Relaxed structures: P63mc GaN(11-20) on P42/mbc SeO2(100)

3 cells of GaN(11-20) on 2 of SeO2(100), with [0001] along [001]; the film is strained by −0.3% and −2.4% in the plane and +0.9% along its normal. The learned potential PET-MAD placed the film on the substrate, for up to three pairs of terminations. DFT then relaxed up to 6 Å on each side of the interface, with the rest of the substrate held and the rest of the film rigid, and the same atoms of each slab alone.

The strained slab of P63mc GaN(11-20) alone (72 Ga and 72 N atoms), relaxed in r2SCAN+rVV10:
144
Lattice="5.0592 0 0 0 16.4874 0 0 0 30.72" pbc="T T F"
N 0.251 0.081 6.525
N 2.78 1.974 6.526
N 0.251 5.576 6.525
N 2.78 7.47 6.526
N 0.251 11.072 6.525
N 2.78 12.966 6.526
Ga 2.056 0.283 6.742
Ga 4.585 1.771 6.742
Ga 2.056 5.779 6.742
Ga 4.585 7.267 6.742
Ga 2.056 11.275 6.742
Ga 4.585 12.763 6.742
N 0.249 2.855 8.145
Ga 2.175 2.872 8.103
N 2.778 4.696 8.145
Ga 4.704 4.679 8.102
N 0.249 8.351 8.145
Ga 2.175 8.368 8.103
N 2.779 10.191 8.145
Ga 4.704 10.175 8.102
N 0.249 13.847 8.145
Ga 2.175 13.863 8.102
N 2.779 15.687 8.145
Ga 4.704 15.671 8.102
N 0.238 0.098 9.745
N 2.768 1.958 9.745
N 0.238 5.593 9.745
N 2.768 7.454 9.745
N 0.238 11.089 9.745
N 2.768 12.95 9.745
Ga 2.169 0.116 9.765
Ga 4.698 1.939 9.764
Ga 2.169 5.612 9.765
Ga 4.699 7.435 9.764
Ga 2.169 11.108 9.765
Ga 4.698 12.931 9.764
Ga 2.173 2.858 11.347
Ga 4.702 4.694 11.346
Ga 2.173 8.354 11.347
Ga 4.702 10.19 11.346
Ga 2.173 13.849 11.347
Ga 4.702 15.686 11.346
N 0.243 2.856 11.351
N 2.773 4.696 11.352
N 0.243 8.352 11.351
N 2.773 10.191 11.352
N 0.243 13.848 11.351
N 2.773 15.687 11.352
N 0.242 0.107 12.949
Ga 4.701 1.946 12.949
N 0.242 5.603 12.949
Ga 4.701 7.442 12.949
N 0.242 11.098 12.949
Ga 4.701 12.938 12.949
Ga 2.172 0.11 12.95
N 2.771 1.95 12.95
Ga 2.172 5.606 12.95
N 2.771 7.445 12.95
Ga 2.172 11.101 12.95
N 2.771 12.941 12.95
N 0.242 2.855 14.554
Ga 2.172 2.858 14.555
N 2.771 4.697 14.555
Ga 4.701 4.694 14.554
N 0.242 8.351 14.554
Ga 2.172 8.354 14.555
N 2.771 10.193 14.555
Ga 4.701 10.19 14.554
N 0.242 13.846 14.554
Ga 2.172 13.849 14.555
N 2.771 15.689 14.555
Ga 4.701 15.686 14.554
N 0.242 0.107 16.159
Ga 2.172 0.11 16.16
N 2.771 1.95 16.16
Ga 4.701 1.946 16.159
N 0.242 5.603 16.159
Ga 2.172 5.606 16.16
N 2.771 7.445 16.16
Ga 4.701 7.442 16.159
N 0.242 11.098 16.159
Ga 2.172 11.101 16.16
N 2.771 12.941 16.16
Ga 4.701 12.938 16.159
N 0.242 2.855 17.764
Ga 2.172 2.858 17.765
N 2.771 4.697 17.765
Ga 4.701 4.694 17.764
N 0.242 8.351 17.764
Ga 2.172 8.354 17.765
N 2.771 10.193 17.765
Ga 4.701 10.19 17.764
N 0.242 13.846 17.764
Ga 2.172 13.849 17.765
N 2.771 15.689 17.765
Ga 4.701 15.686 17.764
N 0.242 0.107 19.369
Ga 2.172 0.11 19.37
N 2.771 1.95 19.37
Ga 4.701 1.946 19.369
N 0.242 5.603 19.369
Ga 2.172 5.606 19.37
N 2.771 7.445 19.37
Ga 4.701 7.442 19.369
N 0.242 11.098 19.369
Ga 2.172 11.101 19.37
N 2.771 12.941 19.37
Ga 4.701 12.938 19.369
Ga 4.696 4.686 20.95
Ga 4.696 10.182 20.95
Ga 4.696 15.678 20.95
N 0.234 2.845 20.977
Ga 2.166 2.865 20.951
N 2.764 4.706 20.978
N 0.234 8.34 20.977
Ga 2.166 8.361 20.951
N 2.764 10.202 20.978
N 0.234 13.836 20.977
Ga 2.166 13.857 20.951
N 2.764 15.698 20.978
N 0.245 0.103 22.573
Ga 2.172 0.127 22.615
Ga 4.7 1.928 22.615
N 2.774 1.951 22.573
N 0.245 5.598 22.573
Ga 2.172 5.623 22.615
N 2.774 7.447 22.573
Ga 4.7 7.423 22.615
N 0.245 11.094 22.573
Ga 2.172 11.118 22.615
N 2.774 12.943 22.573
Ga 4.7 12.919 22.615
Ga 2.053 3.042 23.963
Ga 4.582 4.507 23.962
Ga 2.053 8.537 23.963
Ga 4.582 10.003 23.962
Ga 2.053 14.033 23.963
Ga 4.582 15.498 23.962
N 0.251 2.82 24.196
N 2.781 4.728 24.197
N 0.251 8.316 24.196
N 2.781 10.224 24.197
N 0.251 13.812 24.196
N 2.781 15.72 24.197
